Relaxed point defects in MgAl4As4S (R3m)

Each is one defect in a periodic cell, named by the atoms that it adds and removes. Nearby atoms may have rearranged, and its site needn't be the most stable one. Unless it was free, the lattice is the bulk crystal's, which may come from another functional.

S in place of one As atom (Al64As63Mg16S17, charge +1), relaxed in r2SCAN:
160
Lattice="-16.0435 0 0 -8.0217 -13.894 0 -8.0217 4.6313 16.4354" pbc="T T T"
Mg -20.042 -13.888 0.003
Mg -12.045 -13.891 0.003
Mg -22.051 -10.412 0.003
Mg -10.039 -10.413 0.003
Mg -18.05 -3.487 0.003
Mg -14.034 -3.486 0.003
S -20.05 -11.574 0.914
S -16.045 -11.578 0.915
S -12.039 -11.577 0.914
S -8.023 -11.605 0.867
S -18.048 -8.104 0.915
S -14.038 -8.106 0.915
S -10.028 -8.102 0.913
S -6.016 -8.101 0.913
S -16.042 -4.637 0.914
S -12.029 -4.634 0.913
S -8.022 -4.632 0.924
S -4.013 -4.633 0.913
S -10.024 -1.159 0.913
S -6.02 -1.161 0.913
S -14.06 -1.145 0.868
S -1.983 -1.145 0.868
Al -24.066 -11.59 3.181
Al -20.054 -11.578 3.207
Al -16.044 -11.579 3.207
Al -12.034 -11.579 3.207
Al -22.06 -8.105 3.206
Al -18.05 -8.104 3.207
Al -14.037 -8.105 3.207
Al -10.027 -8.106 3.207
Al -20.054 -4.631 3.207
Al -16.043 -4.633 3.208
Al -12.032 -4.632 3.207
Al -8.022 -4.632 3.218
Al -18.039 -1.153 3.182
Al -14.048 -1.152 3.182
Al -10.028 -1.158 3.207
Al -6.017 -1.159 3.206
As -22.064 -12.738 3.992
As -18.05 -12.736 4.006
As -14.039 -12.737 4.006
As -10.024 -12.738 3.992
As -20.055 -9.262 4.006
As -16.044 -9.262 4.004
As -12.033 -9.263 4.006
As -8.021 -9.274 3.99
As -18.049 -5.788 4.006
As -14.038 -5.789 4.006
As -10.03 -5.791 4.01
As -6.013 -5.79 4.01
As -16.044 -2.311 3.993
As -12.043 -2.31 3.99
As -8.023 -2.312 4.01
As -4.002 -2.309 3.99
Al -24.064 -9.264 6.477
Al -20.057 -9.261 6.485
Al -16.044 -9.263 6.482
Al -12.029 -9.261 6.485
Al -22.059 -5.79 6.493
Al -18.053 -5.787 6.485
Al -14.035 -5.788 6.485
Al -10.029 -5.791 6.492
Al -20.054 -2.314 6.476
Al -16.044 -2.315 6.478
Al -12.036 -2.315 6.476
Al -8.023 -2.314 6.492
Al -18.048 1.158 6.477
Al -14.039 1.157 6.477
Al -10.028 1.154 6.485
Al -6.017 1.155 6.485
As -26.068 -10.42 7.284
As -22.061 -10.421 7.282
As -18.05 -10.42 7.283
As -14.038 -10.42 7.284
As -24.065 -6.949 7.29
As -20.051 -6.948 7.302
As -16.045 -6.945 7.282
As -12.037 -6.949 7.301
As -22.059 -3.471 7.289
As -18.05 -3.47 7.284
As -14.04 -3.471 7.283
As -10.031 -3.472 7.288
As -20.053 0.001 7.282
As -16.044 0.001 7.279
As -12.035 -0.001 7.285
As -8.023 0.006 7.301
Al -26.062 -10.418 9.762
Al -22.063 -10.42 9.761
Al -18.062 -10.43 9.753
Al -14.022 -10.429 9.754
Al -24.063 -6.949 9.771
Al -20.055 -6.946 9.78
Al -16.043 -6.931 9.752
Al -12.03 -6.946 9.78
Al -22.059 -3.473 9.769
Al -18.054 -3.469 9.762
Al -14.034 -3.471 9.762
Al -10.027 -3.474 9.769
Al -20.052 -0.005 9.761
Al -16.042 -0.001 9.76
Al -12.033 -0.008 9.763
Al -8.02 -0.003 9.78
As -26.072 -8.105 10.576
As -22.056 -8.107 10.577
As -18.027 -8.117 10.572
As -14.059 -8.116 10.572
As -24.065 -4.631 10.571
As -20.053 -4.632 10.576
As -16.045 -4.624 10.562
As -12.035 -4.632 10.577
As -22.058 -1.154 10.577
As -18.048 -1.156 10.567
As -14.039 -1.159 10.567
As -10.025 -1.156 10.577
As -20.046 2.313 10.562
As -16.04 2.314 10.567
As -12.037 2.311 10.562
As -8.02 2.34 10.573
Al -26.074 -8.099 13.05
Al -18.076 -8.088 13.025
Al -14.014 -8.092 13.026
Al -24.064 -4.631 13.047
Al -20.054 -4.637 13.049
Al -16.042 -4.616 13.033
Al -22.066 -1.155 13.05
Al -18.047 -1.158 13.044
Al -14.033 -1.155 13.044
Al -20.041 2.312 13.034
Al -16.042 2.318 13.044
Al -12.039 2.308 13.034
Al -8.015 2.291 13.026
Al -22.051 -8.098 13.05
Al -12.032 -4.639 13.05
Al -10.018 -1.152 13.05
S -16.043 -9.261 13.794
As -28.103 -9.273 13.873
As -24.061 -9.261 13.864
As -20.024 -9.276 13.873
As -26.072 -5.788 13.864
As -22.056 -5.786 13.865
As -18.021 -5.805 13.873
As -14.065 -5.808 13.873
As -24.065 -2.312 13.864
As -20.052 -2.313 13.864
As -16.039 -2.311 13.864
As -12.03 -2.315 13.863
As -22.059 1.189 13.872
As -18.047 1.158 13.864
As -14.037 1.161 13.864
As -10.017 1.193 13.873
Mg -16.043 -9.263 16.348
Mg -24.065 -9.26 16.425
Mg -26.066 -5.785 16.425
Mg -22.066 -5.787 16.426
Mg -24.064 -2.322 16.426
Mg -20.057 -2.317 16.425
Mg -16.044 -2.311 16.427
Mg -12.03 -2.317 16.425
Mg -18.044 1.156 16.427
Mg -14.042 1.154 16.427

As in place of one Al atom (Al63As65Mg16S16, charge +2), relaxed in r2SCAN:
160
Lattice="-16.0435 0 0 -8.0217 -13.894 0 -8.0217 4.6313 16.4354" pbc="T T T"
Mg -18.03 -10.408 0.031
Mg -14.055 -10.411 0.031
Mg -16.045 -6.964 0.032
Mg -12.018 -6.935 -0.001
Mg -4.03 -6.936 -0.001
Mg -8.02 -0.018 -0.001
S -20.041 -11.568 0.894
S -16.043 -11.585 0.903
S -12.045 -11.57 0.894
S -8.022 -11.574 0.906
S -18.057 -8.099 0.904
S -14.033 -8.101 0.902
S -10.027 -8.102 0.913
S -6.022 -8.101 0.913
S -16.043 -4.643 0.894
S -12.03 -4.627 0.914
S -8.023 -4.63 0.915
S -4.015 -4.629 0.914
S -14.034 -1.157 0.906
S -10.026 -1.159 0.914
S -6.015 -1.161 0.914
S -2.007 -1.158 0.907
Al -24.066 -11.573 3.201
Al -20.053 -11.575 3.197
Al -16.044 -11.58 3.21
Al -12.035 -11.576 3.197
Al -22.063 -8.102 3.207
Al -18.052 -8.101 3.211
Al -14.037 -8.102 3.21
Al -10.026 -8.102 3.207
Al -20.057 -4.629 3.208
Al -16.043 -4.632 3.197
Al -12.03 -4.629 3.208
Al -8.023 -4.63 3.206
Al -18.052 -1.159 3.202
Al -14.034 -1.158 3.201
Al -10.027 -1.159 3.208
Al -6.017 -1.16 3.208
As -22.059 -12.734 3.988
As -18.051 -12.735 3.994
As -14.036 -12.736 3.995
As -10.028 -12.735 3.989
As -20.056 -9.262 3.994
As -16.044 -9.261 3.992
As -12.032 -9.263 3.994
As -8.023 -9.258 4.008
As -18.048 -5.785 3.995
As -14.037 -5.786 3.995
As -10.025 -5.787 4.006
As -6.018 -5.786 4.006
As -16.042 -2.315 3.989
As -12.029 -2.316 4.008
As -8.022 -2.316 4.006
As -4.013 -2.316 4.009
Al -24.066 -9.263 6.486
Al -20.054 -9.265 6.472
Al -16.044 -9.26 6.474
Al -12.034 -9.267 6.473
Al -22.051 -5.791 6.48
Al -18.043 -5.785 6.474
Al -14.042 -5.786 6.473
Al -10.035 -5.792 6.481
Al -20.052 -2.312 6.487
Al -16.043 -2.312 6.467
Al -12.035 -2.313 6.486
Al -8.022 -2.304 6.481
Al -18.048 1.159 6.466
Al -14.042 1.159 6.465
Al -10.033 1.164 6.472
Al -6.013 1.163 6.473
As -26.071 -10.422 7.275
As -22.058 -10.422 7.274
As -18.048 -10.417 7.275
As -14.039 -10.418 7.276
As -24.064 -6.933 7.287
As -20.047 -6.948 7.272
As -16.042 -6.945 7.276
As -12.038 -6.949 7.272
As -22.069 -3.477 7.289
As -18.045 -3.47 7.276
As -14.042 -3.47 7.275
As -10.016 -3.477 7.288
As -20.052 0.006 7.276
As -16.044 0.002 7.27
As -12.037 0.005 7.273
As -8.023 0.011 7.272
Al -26.07 -10.441 9.746
Al -22.059 -10.443 9.744
Al -18.05 -10.42 9.749
Al -20.035 -6.955 9.74
Al -12.046 -6.955 9.74
Al -18.028 -3.462 9.746
Al -14.057 -3.462 9.746
Al -20.036 0.016 9.747
Al -16.045 0 9.745
Al -12.054 0.014 9.743
Al -8.023 0.023 9.739
Al -14.035 -10.418 9.75
Al -24.062 -7.016 9.754
Al -16.042 -6.943 9.75
Al -21.999 -3.436 9.756
Al -10.087 -3.435 9.755
As -26.081 -8.116 10.542
As -22.042 -8.118 10.54
As -24.063 -4.63 10.531
As -20.034 -4.636 10.542
As -12.049 -4.635 10.542
As -22.056 -1.134 10.541
As -10.033 -1.134 10.539
As -18.042 -8.106 10.557
As -14.04 -8.104 10.557
As -16.041 -4.632 10.568
As -18.046 -1.154 10.558
As -14.043 -1.154 10.557
As -20.055 2.321 10.567
As -16.043 2.311 10.558
As -12.03 2.319 10.565
As -8.02 2.325 10.557
Al -26.044 -8.171 12.995
Al -22.076 -8.179 12.991
Al -18.042 -8.1 13.028
Al -14.036 -8.1 13.029
As -24.058 -4.622 13.013
Al -20.005 -4.578 12.994
Al -16.04 -4.617 13.043
Al -12.079 -4.574 12.994
Al -21.992 -1.133 12.993
Al -18.035 -1.146 13.032
Al -14.059 -1.146 13.031
Al -10.103 -1.135 12.991
Al -20.041 2.316 13.042
Al -16.043 2.295 13.031
Al -12.044 2.311 13.039
Al -8.019 2.324 13.028
As -26.073 -5.79 13.827
As -22.045 -5.803 13.828
As -24.07 -2.289 13.83
As -24.06 -9.282 13.865
As -16.038 -9.257 13.855
As -28.069 -9.241 13.864
As -20.048 -9.246 13.866
As -18.058 -5.789 13.862
As -14.019 -5.789 13.864
As -20.042 -2.304 13.865
As -16.045 -2.31 13.864
As -12.051 -2.301 13.865
As -22.067 1.158 13.863
As -18.046 1.159 13.864
As -14.039 1.159 13.863
As -10.013 1.157 13.865
Mg -16.042 -9.261 16.422
Mg -18.047 -5.782 16.429
Mg -14.041 -5.782 16.43
Mg -16.046 -2.308 16.427
Mg -22.054 1.161 16.43
Mg -18.044 1.157 16.427
Mg -14.043 1.156 16.427
Mg -10.033 1.158 16.433
Mg -20.049 4.63 16.431
Mg -12.035 4.627 16.434

Mg in place of one Al atom (Al63As64Mg17S16, charge -1), relaxed in r2SCAN:
160
Lattice="-16.0435 0 0 -8.0217 -13.894 0 -8.0217 4.6313 16.4354" pbc="T T T"
Mg -12.023 -6.935 0.001
Mg -4.029 -6.943 0.001
Mg -8.017 -0.016 0.001
Mg 0 0 0.001
S -8.023 -4.632 0.734
S -20.06 -11.58 0.914
S -16.042 -11.582 0.912
S -12.03 -11.582 0.913
S -8.025 -11.578 0.917
S -18.055 -8.106 0.912
S -14.039 -8.101 0.912
S -10.029 -8.109 0.919
S -6.026 -8.112 0.92
S -16.044 -4.627 0.913
S -12.036 -4.621 0.92
S -4.008 -4.63 0.92
S -14.037 -1.156 0.917
S -10.031 -1.157 0.92
S -6.007 -1.162 0.919
S -2.005 -1.161 0.917
Mg -8.024 -4.633 3.142
Al -24.066 -11.567 3.212
Al -20.05 -11.575 3.21
Al -16.045 -11.58 3.208
Al -12.039 -11.577 3.209
Al -22.038 -8.095 3.222
Al -18.051 -8.106 3.208
Al -14.041 -8.106 3.208
Al -10.054 -8.096 3.221
Al -20.052 -4.658 3.222
Al -12.039 -4.657 3.222
Al -16.044 -4.637 3.208
Al -18.059 -1.163 3.212
Al -14.027 -1.164 3.212
Al -10.005 -1.144 3.222
Al -6.035 -1.143 3.221
As -22.06 -12.736 4
As -18.058 -12.721 4.008
As -14.032 -12.719 4.008
As -10.028 -12.735 3.999
As -20.045 -9.277 4.008
As -16.046 -9.264 4.005
As -12.046 -9.278 4.008
As -8.024 -9.252 3.998
As -21.995 -5.827 4.028
As -18.032 -5.791 4.009
As -14.06 -5.792 4.009
As -10.096 -5.827 4.028
As -16.045 -2.315 4
As -12.024 -2.321 3.998
As -4.018 -2.321 3.998
As -8.02 -2.24 4.028
Al -24.069 -9.251 6.474
Al -20.056 -9.261 6.486
Al -16.046 -9.263 6.483
Al -12.036 -9.263 6.487
Al -22.04 -5.802 6.465
Al -18.05 -5.792 6.487
Al -14.038 -5.79 6.487
Al -10.05 -5.801 6.465
Al -20.064 -2.324 6.474
Al -16.042 -2.318 6.481
Al -12.022 -2.32 6.474
Al -8.021 -2.292 6.465
Al -18.053 1.158 6.48
Al -14.038 1.16 6.48
Al -10.026 1.158 6.487
Al -6.019 1.156 6.487
As -26.069 -10.421 7.285
As -22.068 -10.418 7.285
As -18.05 -10.418 7.287
As -14.043 -10.421 7.288
As -20.044 -6.953 7.311
As -12.046 -6.954 7.311
As -24.068 -6.938 7.28
As -16.043 -6.949 7.288
As -22.067 -3.478 7.281
As -18.05 -3.47 7.285
As -14.035 -3.468 7.286
As -10.02 -3.477 7.28
As -20.053 -0.005 7.286
As -16.045 0.001 7.285
As -12.037 -0.002 7.284
As -8.023 0.014 7.311
Al -26.072 -10.419 9.763
Al -22.06 -10.417 9.763
Al -18.045 -10.419 9.764
Al -14.042 -10.42 9.764
Al -20.047 -6.951 9.777
Al -16.042 -6.953 9.764
Al -12.038 -6.953 9.777
Al -24.065 -6.947 9.753
Al -22.06 -3.475 9.753
Al -18.049 -3.478 9.763
Al -14.034 -3.477 9.764
Al -10.026 -3.475 9.753
Al -20.057 -0.003 9.763
Al -16.043 -0.001 9.765
Al -12.029 0 9.762
Al -8.022 0.006 9.777
As -26.069 -8.104 10.573
As -22.061 -8.103 10.573
As -18.044 -8.108 10.58
As -14.043 -8.109 10.58
As -24.065 -4.632 10.566
As -20.055 -4.631 10.573
As -16.042 -4.638 10.558
As -12.03 -4.632 10.573
As -22.061 -1.161 10.573
As -18.05 -1.16 10.563
As -14.035 -1.159 10.563
As -10.027 -1.16 10.573
As -20.06 2.317 10.558
As -16.044 2.318 10.563
As -12.029 2.319 10.558
As -8.023 2.321 10.58
Al -24.064 -4.631 13.044
Al -16.042 -4.634 13.033
Al -18.049 -1.157 13.045
Al -14.036 -1.158 13.045
Al -20.056 2.317 13.034
Al -16.042 2.318 13.045
Al -12.03 2.318 13.033
Al -26.068 -8.107 13.052
Al -22.059 -8.106 13.051
Al -18.045 -8.105 13.056
Al -14.039 -8.106 13.056
Al -20.052 -4.627 13.052
Al -12.032 -4.629 13.052
Al -22.057 -1.157 13.051
Al -10.029 -1.158 13.051
Al -8.021 2.319 13.056
As -16.043 -2.327 13.835
As -18.059 1.167 13.835
As -14.026 1.165 13.836
As -28.076 -9.264 13.863
As -24.063 -9.261 13.87
As -20.05 -9.263 13.862
As -16.042 -9.261 13.878
As -26.068 -5.788 13.863
As -22.059 -5.787 13.863
As -18.045 -5.788 13.862
As -14.04 -5.789 13.862
As -24.065 -2.315 13.863
As -20.054 -2.313 13.87
As -12.032 -2.315 13.87
As -22.058 1.162 13.863
As -10.028 1.162 13.862
Mg -26.072 -5.793 16.425
Mg -22.058 -5.788 16.425
Mg -18.05 -5.781 16.426
Mg -14.043 -5.783 16.427
Mg -24.07 -2.314 16.425
Mg -16.048 -2.305 16.4
Mg -14.047 1.149 16.401
Mg -22.054 1.158 16.427
Mg -18.038 1.154 16.4
Mg -10.036 1.153 16.426
Mg -20.047 4.627 16.427
Mg -12.036 4.625 16.426

As in place of one S atom (Al64As65Mg16S15, charge -1), relaxed in r2SCAN:
160
Lattice="-16.0435 0 0 -8.0217 -13.894 0 -8.0217 4.6313 16.4354" pbc="T T T"
Mg -12.009 -6.93 -0.001
Mg -4.039 -6.937 -0.001
Mg -8.018 -0.031 -0.001
As -8.021 -4.634 0.83
S -20.053 -11.581 0.916
S -16.04 -11.587 0.909
S -12.033 -11.578 0.915
S -8.023 -11.586 0.911
S -10.05 -8.152 0.915
S -6 -8.155 0.916
S -18.057 -8.105 0.909
S -14.034 -8.1 0.909
S -16.045 -4.633 0.915
S -12.083 -4.623 0.916
S -3.959 -4.629 0.915
S -14.042 -1.155 0.912
S -2 -1.158 0.911
S -10.055 -1.118 0.916
S -5.983 -1.12 0.916
Al -24.068 -11.575 3.205
Al -20.05 -11.578 3.208
Al -16.042 -11.583 3.202
Al -12.036 -11.576 3.208
Al -22.061 -8.093 3.2
Al -18.053 -8.106 3.202
Al -14.037 -8.103 3.202
Al -10.032 -8.089 3.2
Al -20.067 -4.644 3.2
Al -16.045 -4.637 3.208
Al -12.022 -4.639 3.201
Al -8.022 -4.633 3.163
Al -18.052 -1.163 3.205
Al -14.033 -1.159 3.206
Al -10.01 -1.165 3.201
Al -6.027 -1.166 3.201
As -22.061 -12.734 4.003
As -18.046 -12.737 4.006
As -14.038 -12.738 4.006
As -10.029 -12.738 4.003
As -20.056 -9.262 4.006
As -16.044 -9.263 3.991
As -12.035 -9.26 4.006
As -8.025 -9.258 3.998
As -18.051 -5.792 4.007
As -14.039 -5.789 4.007
As -10.032 -5.79 4.029
As -6.014 -5.793 4.03
As -16.042 -2.317 4.003
As -12.028 -2.316 3.998
As -8.019 -2.314 4.03
As -4.013 -2.321 3.998
Al -24.067 -9.257 6.475
Al -20.054 -9.26 6.482
Al -16.044 -9.263 6.466
Al -12.034 -9.26 6.482
Al -22.052 -5.796 6.484
Al -18.051 -5.792 6.483
Al -14.036 -5.791 6.483
Al -10.037 -5.794 6.483
Al -20.059 -2.321 6.475
Al -16.043 -2.317 6.483
Al -12.027 -2.318 6.475
Al -8.02 -2.306 6.484
Al -18.05 1.157 6.483
Al -14.038 1.159 6.482
Al -10.024 1.157 6.482
Al -6.019 1.156 6.482
As -26.071 -10.419 7.283
As -22.063 -10.417 7.282
As -18.046 -10.418 7.277
As -14.043 -10.419 7.277
As -16.043 -6.951 7.277
As -24.067 -6.946 7.292
As -20.05 -6.95 7.3
As -12.038 -6.95 7.3
As -22.06 -3.475 7.293
As -18.051 -3.473 7.283
As -14.035 -3.472 7.283
As -10.026 -3.473 7.292
As -20.056 -0.004 7.283
As -16.044 0.001 7.286
As -12.032 -0.001 7.283
As -8.022 0.005 7.3
Al -26.067 -10.422 9.763
Al -22.062 -10.42 9.762
Al -18.045 -10.419 9.752
Al -14.04 -10.42 9.752
Al -16.042 -6.952 9.752
Al -12.033 -6.95 9.773
Al -24.064 -6.949 9.768
Al -20.05 -6.949 9.773
Al -22.058 -3.475 9.768
Al -18.049 -3.472 9.762
Al -14.034 -3.472 9.762
Al -10.026 -3.475 9.768
Al -20.052 -0.005 9.762
Al -16.042 -0.001 9.768
Al -12.033 -0.003 9.762
Al -8.021 0.001 9.773
As -16.041 -4.639 10.545
As -20.06 2.318 10.545
As -12.027 2.32 10.545
As -26.069 -8.107 10.574
As -22.058 -8.105 10.574
As -18.043 -8.107 10.565
As -14.041 -8.108 10.565
As -24.064 -4.632 10.575
As -20.052 -4.631 10.574
As -12.032 -4.632 10.574
As -22.059 -1.158 10.574
As -18.048 -1.158 10.57
As -14.036 -1.158 10.57
As -10.028 -1.158 10.574
As -16.042 2.316 10.57
As -8.022 2.32 10.564
Al -18.044 -8.105 13.042
Al -14.038 -8.106 13.042
Al -16.041 -4.637 13.02
Al -20.059 2.319 13.02
Al -12.025 2.32 13.02
Al -8.021 2.32 13.042
Al -26.065 -8.107 13.055
Al -22.061 -8.105 13.055
Al -24.064 -4.63 13.054
Al -20.052 -4.625 13.055
Al -12.03 -4.627 13.055
Al -22.055 -1.158 13.055
Al -18.039 -1.151 13.057
Al -14.043 -1.153 13.057
Al -10.03 -1.159 13.054
Al -16.041 2.308 13.057
As -16.041 -2.344 13.83
As -18.073 1.176 13.831
As -14.01 1.175 13.832
As -28.078 -9.261 13.854
As -24.062 -9.264 13.869
As -20.047 -9.259 13.854
As -16.041 -9.261 13.864
As -26.068 -5.789 13.867
As -22.057 -5.786 13.866
As -18.046 -5.791 13.853
As -14.038 -5.793 13.853
As -24.064 -2.313 13.866
As -20.05 -2.311 13.869
As -12.033 -2.313 13.869
As -22.063 1.164 13.854
As -10.023 1.163 13.853
Mg -28.081 -9.257 16.417
Mg -20.044 -9.254 16.418
Mg -16.043 -9.264 16.422
Mg -26.069 -5.794 16.427
Mg -22.058 -5.787 16.427
Mg -18.053 -5.799 16.417
Mg -14.034 -5.805 16.417
Mg -16.045 -2.351 16.41
Mg -24.069 -2.317 16.427
Mg -22.073 1.16 16.418
Mg -18.076 1.173 16.411
Mg -14.009 1.172 16.412
Mg -10.017 1.158 16.416
